Relaxed structures: I4/mmm Pt2Si(100) on 6H SiC(10-10)

4 cells of Pt2Si(100) on 2 of SiC(10-10), with [001] along [1-210]; the film is strained by +3.3% and −4.2% in the plane and +1.4% along its normal. The learned potential PET-MAD placed the film on the substrate, for up to three pairs of terminations. DFT then relaxed up to 6 Å on each side of the interface, with the rest of the substrate held and the rest of the film rigid, and the same atoms of each slab alone.

The strained slab of I4/mmm Pt2Si(100) alone (48 Pt and 24 Si atoms), relaxed in r2SCAN+rVV10:
72
Lattice="6.1485 0 0 0 15.0858 0 0 0 23.04" pbc="T T F"
Pt 2.174 0.999 6.575
Pt 5.049 1 6.576
Si 3.611 2.885 6.551
Pt 2.174 4.771 6.575
Pt 5.049 4.771 6.575
Si 3.611 6.657 6.551
Pt 2.174 8.542 6.575
Pt 5.049 8.543 6.576
Si 3.611 10.428 6.551
Pt 2.174 12.314 6.575
Pt 5.049 12.314 6.575
Si 3.611 14.2 6.551
Si 0.537 0.999 8.407
Si 0.537 4.771 8.407
Si 0.537 8.542 8.407
Si 0.537 12.314 8.406
Pt 2.076 2.885 8.559
Pt 5.147 2.885 8.559
Pt 2.076 6.657 8.559
Pt 5.147 6.657 8.559
Pt 2.076 10.428 8.559
Pt 5.147 10.428 8.559
Pt 2.076 14.2 8.559
Pt 5.147 14.2 8.559
Pt 2.036 0.999 10.52
Pt 5.184 0.999 10.52
Si 3.61 2.885 10.532
Pt 2.036 4.771 10.52
Pt 5.184 4.771 10.52
Si 3.61 6.656 10.532
Pt 2.036 8.542 10.52
Pt 5.184 8.542 10.52
Si 3.61 10.428 10.532
Pt 2.036 12.313 10.52
Pt 5.184 12.314 10.52
Si 3.61 14.199 10.532
Si 0.535 1 12.515
Pt 2.114 2.884 12.514
Pt 5.105 2.885 12.513
Si 0.535 4.771 12.515
Pt 2.114 6.656 12.514
Pt 5.105 6.656 12.513
Si 0.535 8.543 12.515
Pt 2.114 10.427 12.514
Pt 5.105 10.428 12.513
Si 0.535 12.314 12.515
Pt 2.114 14.199 12.514
Pt 5.105 14.199 12.513
Pt 2.067 0.996 14.475
Pt 5.154 0.996 14.475
Pt 2.067 4.768 14.475
Pt 5.154 4.768 14.475
Pt 2.067 8.539 14.475
Pt 5.154 8.539 14.475
Pt 2.067 12.311 14.475
Pt 5.154 12.311 14.475
Si 3.612 2.883 14.62
Si 3.612 6.654 14.62
Si 3.612 10.426 14.62
Si 3.612 14.197 14.62
Si 0.539 0.995 16.467
Pt 2.003 2.881 16.467
Pt 5.228 2.88 16.467
Si 0.539 4.766 16.467
Pt 2.003 6.653 16.467
Pt 5.228 6.652 16.467
Si 0.539 8.538 16.467
Pt 2.003 10.424 16.467
Pt 5.228 10.423 16.467
Si 0.539 12.309 16.467
Pt 2.003 14.196 16.467
Pt 5.228 14.194 16.467

The interface (84 C, 48 Pt and 108 Si atoms), relaxed in r2SCAN+rVV10:
240
Lattice="6.1485 0 0 0 15.0858 0 0 0 43.2" pbc="T T F"
Si 1.538 5.045 6.938
Si 4.612 5.045 6.938
C 1.537 11.921 6.961
C 4.611 11.921 6.961
C 1.533 6.829 7.078
C 4.607 6.829 7.078
Si 1.532 10.199 7.207
Si 4.606 10.199 7.207
Si 3.07 7.479 7.76
Si 6.144 7.479 7.76
C 3.069 9.378 7.794
C 6.144 9.378 7.794
C 0.001 1.846 7.973
C 3.075 1.846 7.973
Si 3.073 0.132 8.098
Si 6.147 0.132 8.098
Si 1.537 2.516 8.672
Si 4.612 2.516 8.672
C 1.538 4.379 8.741
C 4.613 4.379 8.741
Si 1.536 12.536 8.67
Si 4.611 12.536 8.67
C 1.537 14.413 8.7
C 4.611 14.413 8.7
Si 0.001 5.031 9.606
Si 3.075 5.031 9.606
C 3.073 6.912 9.617
C 6.147 6.912 9.617
Si 3.073 10.065 9.633
Si 6.147 10.065 9.633
C 3.073 11.944 9.611
C 6.148 11.944 9.611
Si 1.537 0.032 10.53
Si 4.611 0.032 10.53
C 1.537 1.903 10.52
C 4.611 1.903 10.52
Si 1.535 7.527 10.488
Si 4.609 7.527 10.488
C 1.536 9.428 10.491
C 4.61 9.428 10.491
Si -0.001 2.523 11.383
Si 3.074 2.523 11.383
C 0.001 4.409 11.39
C 3.075 4.409 11.39
Si 0 12.567 11.381
Si 3.074 12.567 11.381
C 0 14.45 11.38
C 3.074 14.45 11.38
Si 1.537 5.031 12.273
Si 4.611 5.031 12.273
C 1.537 6.916 12.273
C 4.611 6.916 12.273
Si 1.537 10.062 12.273
Si 4.611 10.062 12.273
C 1.537 11.948 12.273
C 4.611 11.948 12.273
Si 0 0.004 13.16
Si 3.074 0.004 13.16
C 0 1.895 13.16
C 3.074 1.895 13.16
Si 0 7.547 13.16
Si 3.074 7.547 13.16
C 0 9.438 13.16
C 3.074 9.438 13.16
Si 1.537 2.519 14.048
Si 4.611 2.519 14.048
C 1.537 4.405 14.048
C 4.611 4.405 14.048
Si 1.537 12.574 14.048
Si 4.611 12.574 14.048
C 1.537 14.459 14.048
C 4.611 14.459 14.048
Si 0 5.031 14.935
Si 3.074 5.031 14.935
C 0 6.916 14.935
C 3.074 6.916 14.935
Si 0 10.062 14.935
Si 3.074 10.062 14.935
C 0 11.948 14.935
C 3.074 11.948 14.935
Si 1.537 0.004 15.823
Si 4.611 0.004 15.823
C 1.537 1.895 15.823
C 4.611 1.895 15.823
Si 1.537 7.547 15.823
Si 4.611 7.547 15.823
C 1.537 9.438 15.823
C 4.611 9.438 15.823
Si 0 2.519 16.71
Si 3.074 2.519 16.71
C 0 4.405 16.71
C 3.074 4.405 16.71
Si 0 12.574 16.71
Si 3.074 12.574 16.71
C 0 14.459 16.71
C 3.074 14.459 16.71
Si 1.537 5.031 17.598
Si 4.611 5.031 17.598
C 1.537 6.916 17.598
C 4.611 6.916 17.598
Si 1.537 10.062 17.598
Si 4.611 10.062 17.598
C 1.537 11.948 17.598
C 4.611 11.948 17.598
Si 0 0.004 18.485
Si 3.074 0.004 18.485
C 0 1.895 18.485
C 3.074 1.895 18.485
Si 0 7.547 18.485
Si 3.074 7.547 18.485
C 0 9.438 18.485
C 3.074 9.438 18.485
Si 1.537 2.519 19.373
Si 4.611 2.519 19.373
C 1.537 4.405 19.373
C 4.611 4.405 19.373
Si 1.537 12.574 19.373
Si 4.611 12.574 19.373
C 1.537 14.459 19.373
C 4.611 14.459 19.373
Si 0.005 5.041 20.267
Si 3.071 5.041 20.265
C 0.003 6.926 20.282
C 3.078 6.926 20.282
Si 0.002 10.057 20.293
Si 3.08 10.057 20.291
C 3.077 11.941 20.264
C 6.147 11.944 20.27
Si 1.532 0.005 21.12
Si 4.616 0.005 21.127
C 1.526 1.896 21.117
C 4.6 1.9 21.131
Si 1.541 7.553 21.181
Si 4.616 7.562 21.179
C 1.543 9.436 21.203
C 4.616 9.454 21.217
Si 3.052 2.544 21.98
Si 6.142 2.541 21.978
C 0.014 4.413 22.047
C 3.064 4.415 22.045
Si 3.078 12.575 22.033
Si 6.145 12.577 22.043
C 0.006 14.464 22.014
C 3.071 14.459 21.969
Si 4.615 4.988 22.947
C 1.544 11.926 22.92
Si 1.543 5.013 22.988
C 1.544 6.878 22.997
C 4.619 6.86 22.968
Si 1.549 10.042 23.029
C 4.605 11.984 22.976
Si 4.619 10.081 23.061
Si 3.078 0.057 23.695
C 3.018 1.928 23.719
C 6.13 1.931 23.716
Si 0.006 0.069 23.771
Si 3.101 7.552 23.779
Si 6.139 7.552 23.789
C 0.008 9.374 23.826
C 3.091 9.373 23.835
Si 4.577 2.429 24.648
Si 1.488 2.47 24.615
Si 1.503 12.648 24.623
C 1.563 14.496 24.555
C 4.599 14.638 24.591
C 4.623 4.284 24.675
Si 4.631 12.779 24.695
C 1.546 4.394 24.801
Pt 5.992 5.231 25.915
Pt 3.265 5.187 25.956
Pt 3.213 8.579 26.004
Pt 0.003 8.651 25.999
Pt 6.134 11.977 26.273
Pt 4.255 0.83 26.351
Pt 3.074 12.254 26.376
Si 2.151 14.501 26.372
Si 1.577 6.89 26.479
Si 1.689 10.298 26.55
Pt 1.04 1.434 26.715
Si 1.54 3.738 26.761
Si 4.609 4.896 28.086
Pt 3.255 2.876 28.236
Si 4.762 8.589 28.161
Pt 0.416 14.238 28.229
Pt 0.075 6.723 28.308
Pt 3.164 6.801 28.27
Pt 0.166 10.378 28.412
Pt 3.272 10.421 28.369
Si 4.862 12.359 28.369
Pt 3.38 14.207 28.42
Pt 6.125 3.124 28.474
Si 4.96 0.972 28.551
Si 1.754 3.013 30.282
Pt 3.322 4.835 30.267
Si 1.742 6.707 30.335
Pt 3.326 8.565 30.343
Pt 0.198 12.355 30.333
Si 1.777 14.198 30.318
Pt 0.307 1.051 30.379
Pt 3.308 1.063 30.359
Pt 0.141 4.9 30.374
Pt 0.156 8.537 30.352
Si 1.732 10.417 30.363
Pt 3.313 12.309 30.366
Si 4.827 1.042 32.344
Pt 0.258 2.926 32.343
Pt 3.248 2.927 32.342
Si 4.827 4.813 32.344
Pt 0.258 6.698 32.343
Pt 3.248 6.698 32.342
Si 4.827 8.585 32.344
Pt 0.258 10.469 32.343
Pt 3.248 10.47 32.342
Si 4.827 12.356 32.344
Pt 0.258 14.241 32.343
Pt 3.248 14.241 32.342
Pt 0.211 1.038 34.303
Pt 3.297 1.038 34.304
Pt 0.211 4.81 34.303
Pt 3.297 4.81 34.304
Pt 0.211 8.581 34.303
Pt 3.297 8.581 34.304
Pt 0.211 12.353 34.303
Pt 3.297 12.353 34.304
Si 1.756 2.925 34.449
Si 1.756 6.696 34.449
Si 1.756 10.468 34.449
Si 1.756 14.239 34.449
Si 4.831 1.037 36.296
Pt 0.146 2.923 36.296
Pt 3.371 2.922 36.295
Si 4.831 4.809 36.296
Pt 0.146 6.695 36.296
Pt 3.371 6.694 36.295
Si 4.831 8.58 36.296
Pt 0.146 10.466 36.296
Pt 3.371 10.465 36.295
Si 4.831 12.351 36.296
Pt 0.146 14.238 36.296
Pt 3.371 14.236 36.295

The interface (84 C, 48 Pt and 108 Si atoms), relaxed in r2SCAN+rVV10:
240
Lattice="6.1485 0 0 0 15.0858 0 0 0 43.2" pbc="T T F"
Si 3.066 12.787 6.548
Si 6.14 12.787 6.548
C 1.531 11.799 7.123
C 4.605 11.799 7.123
Si 1.53 9.98 7.369
Si 4.604 9.98 7.369
C 3.067 9.108 7.842
C 6.142 9.108 7.842
C 1.536 5.955 7.87
C 4.61 5.955 7.87
Si 0.001 0.016 8.077
Si 3.075 0.016 8.077
C 3.073 1.814 8.076
C 6.147 1.814 8.076
Si 3.071 7.008 8.098
Si 6.146 7.008 8.098
Si 1.535 2.582 8.68
Si 4.609 2.582 8.68
C 1.535 4.7 8.792
C 4.61 4.7 8.792
C 1.538 14.396 8.904
C 4.612 14.396 8.904
Si 1.537 12.525 8.963
Si 4.611 12.525 8.963
Si 3.074 9.995 9.839
Si 6.148 9.995 9.839
C 0 11.881 9.803
C 3.074 11.881 9.803
Si 3.073 5.052 9.878
Si 6.147 5.052 9.878
C 0.001 6.914 9.955
C 3.075 6.914 9.955
C 1.538 1.963 10.631
C 4.612 1.963 10.631
Si 1.538 0.061 10.676
Si 4.612 0.061 10.676
C 1.537 9.413 10.692
C 4.611 9.413 10.692
Si 1.537 7.526 10.752
Si 4.611 7.526 10.752
Si 0 2.513 11.557
Si 3.074 2.513 11.557
C 0 4.388 11.612
C 3.074 4.388 11.612
Si 0 12.585 11.603
Si 3.074 12.585 11.603
C 0.001 14.475 11.566
C 3.075 14.475 11.566
Si 1.537 5.031 12.486
Si 4.611 5.031 12.486
C 1.537 6.916 12.486
C 4.611 6.916 12.486
Si 1.537 10.062 12.486
Si 4.611 10.062 12.486
C 1.537 11.948 12.486
C 4.611 11.948 12.486
Si 0 0.004 13.374
Si 3.074 0.004 13.374
C 0 1.895 13.374
C 3.074 1.895 13.374
Si 0 7.547 13.374
Si 3.074 7.547 13.374
C 0 9.438 13.374
C 3.074 9.438 13.374
Si 1.537 2.519 14.261
Si 4.611 2.519 14.261
C 1.537 4.405 14.261
C 4.611 4.405 14.261
Si 1.537 12.574 14.261
Si 4.611 12.574 14.261
C 1.537 14.459 14.261
C 4.611 14.459 14.261
Si 0 5.031 15.149
Si 3.074 5.031 15.149
C 0 6.916 15.149
C 3.074 6.916 15.149
Si 0 10.062 15.149
Si 3.074 10.062 15.149
C 0 11.948 15.149
C 3.074 11.948 15.149
Si 1.537 0.004 16.036
Si 4.611 0.004 16.036
C 1.537 1.895 16.036
C 4.611 1.895 16.036
Si 1.537 7.547 16.036
Si 4.611 7.547 16.036
C 1.537 9.438 16.036
C 4.611 9.438 16.036
Si 0 2.519 16.924
Si 3.074 2.519 16.924
C 0 4.405 16.924
C 3.074 4.405 16.924
Si 0 12.574 16.924
Si 3.074 12.574 16.924
C 0 14.459 16.924
C 3.074 14.459 16.924
Si 1.537 5.031 17.811
Si 4.611 5.031 17.811
C 1.537 6.916 17.811
C 4.611 6.916 17.811
Si 1.537 10.062 17.811
Si 4.611 10.062 17.811
C 1.537 11.948 17.811
C 4.611 11.948 17.811
Si 0 0.004 18.698
Si 3.074 0.004 18.698
C 0 1.895 18.698
C 3.074 1.895 18.698
Si 0 7.547 18.698
Si 3.074 7.547 18.698
C 0 9.438 18.698
C 3.074 9.438 18.698
Si 1.537 2.519 19.586
Si 4.611 2.519 19.586
C 1.537 4.405 19.586
C 4.611 4.405 19.586
Si 1.537 12.574 19.586
Si 4.611 12.574 19.586
C 1.537 14.459 19.586
C 4.611 14.459 19.586
Si 3.073 5.027 20.489
Si 6.141 5.033 20.486
C 3.062 6.938 20.5
C 6.139 6.942 20.502
Si 3.064 10.069 20.522
Si 6.137 10.064 20.525
C 3.076 11.938 20.461
C 6.148 11.929 20.455
Si 1.56 0.003 21.316
Si 4.633 0.006 21.313
C 1.56 1.88 21.363
C 4.619 1.883 21.366
Si 1.526 7.593 21.42
Si 4.594 7.586 21.416
C 1.527 9.515 21.477
C 4.592 9.511 21.472
C 0.024 14.443 22.083
C 3.105 14.465 22.104
Si 0.006 12.605 22.194
Si 3.087 12.618 22.201
Si 0.018 2.431 22.258
Si 3.089 2.428 22.305
C 3.063 4.346 22.268
C 6.127 4.351 22.255
Si 1.513 5.005 23.109
Si 4.591 4.98 23.149
C 1.515 6.908 23.176
C 4.58 6.891 23.168
C 1.55 12.233 23.228
C 4.625 12.234 23.244
Si 1.516 10.241 23.357
Si 4.585 10.247 23.35
Si 0.044 14.647 23.902
Si 3.124 14.657 23.938
C 0.054 1.544 23.994
Si 3.053 7.577 24.073
Si 6.109 7.57 24.055
C 6.106 9.492 24.096
C 3.109 1.531 24.192
C 3.05 9.508 24.157
C 1.604 13.572 24.306
C 4.667 13.565 24.368
C 1.487 4.189 24.773
Si 4.712 2.222 24.926
C 4.573 4.112 24.856
Si 1.533 2.289 24.97
Si 3.002 4.609 25.754
Si 6.121 4.636 25.778
Pt 5.643 9.778 26.188
Pt 2.773 10.185 26.21
Pt 5.893 6.894 26.308
Pt 2.189 13.253 26.346
Pt 3.058 6.879 26.386
Pt 5.002 13.298 26.456
Si 0.596 11.661 26.785
Pt 6.063 1.966 26.928
Si 1.346 8.487 26.951
Si 0.621 14.808 26.996
Pt 2.293 2.995 27.446
Pt 0.026 4.588 28.209
Si 2.186 5.384 28.26
Si 4.149 2.035 28.371
Si 4.545 6.336 28.385
Si 3.782 9.784 28.425
Pt 2.291 0.331 28.645
Pt 5.707 8.347 28.647
Pt 2.22 11.571 28.649
Si 3.684 13.418 28.592
Pt 5.332 11.578 28.737
Pt 5.327 0.063 28.811
Pt 2.547 7.788 28.925
Pt 3.806 4.145 29.415
Si 0.751 0.273 30.74
Pt 5.242 2.116 30.703
Pt 2.264 2.199 30.685
Si 0.634 3.965 30.713
Pt 5.358 5.992 30.694
Pt 2.335 9.744 30.73
Si 0.74 11.594 30.741
Pt 2.286 13.47 30.687
Pt 2.131 5.865 30.785
Si 0.752 7.895 30.784
Pt 5.313 9.77 30.802
Pt 5.292 13.422 30.781
Pt 2.204 0.272 32.738
Pt 5.361 0.272 32.739
Si 3.783 2.158 32.74
Pt 2.204 4.044 32.738
Pt 5.361 4.043 32.739
Si 3.783 5.93 32.74
Pt 2.204 7.815 32.738
Pt 5.361 7.815 32.739
Si 3.783 9.701 32.74
Pt 2.204 11.586 32.738
Pt 5.361 11.586 32.739
Si 3.783 13.473 32.74
Pt 2.252 2.155 34.7
Pt 5.315 2.155 34.699
Pt 2.252 5.927 34.7
Pt 5.315 5.926 34.699
Pt 2.252 9.698 34.7
Pt 5.315 9.698 34.699
Pt 2.252 13.47 34.7
Pt 5.315 13.469 34.699
Si 0.711 0.27 34.845
Si 0.711 4.042 34.845
Si 0.711 7.813 34.845
Si 0.711 11.585 34.845
Pt 2.327 0.268 36.691
Pt 5.25 0.269 36.692
Si 3.786 2.154 36.692
Pt 2.327 4.039 36.691
Pt 5.25 4.04 36.692
Si 3.786 5.925 36.692
Pt 2.327 7.81 36.691
Pt 5.25 7.812 36.692
Si 3.786 9.697 36.692
Pt 2.327 11.582 36.691
Pt 5.25 11.583 36.692
Si 3.786 13.468 36.692
